Relaxed crystal structures

Ca4NiO5 (C2/m), relaxed in r2SCAN:
{"group": "C2/m", "cell": {"a": 10.898, "b": 3.312, "c": 8.061, "beta": 118.98}, "sites": [["Ni", "2a", 0, 0, 0], ["Ca", "4i", 0.2019, 0, 0.8055], ["Ca", "4i", 0.4021, 0, 0.6104], ["O", "2c", 0, 0, 0.5], ["O", "4i", 0.1961, 0, 0.2886], ["O", "4i", 0.4084, 0, 0.0896]]}

Ca2SnGeO6 (R3), relaxed in r2SCAN:
{"group": "R3", "cell": {"a": 5.335, "c": 15.147}, "sites": [["Ca", "3a", 0, 0, 0.3636], ["Ca", "3a", 0, 0, 0.6365], ["Ge", "3a", 0, 0, 0.1555], ["Sn", "3a", 0, 0, 0.8432], ["O", "9b", 0.2975, 0.0252, 0.2375], ["O", "9b", 0.6616, 0.9374, 0.7572]]}
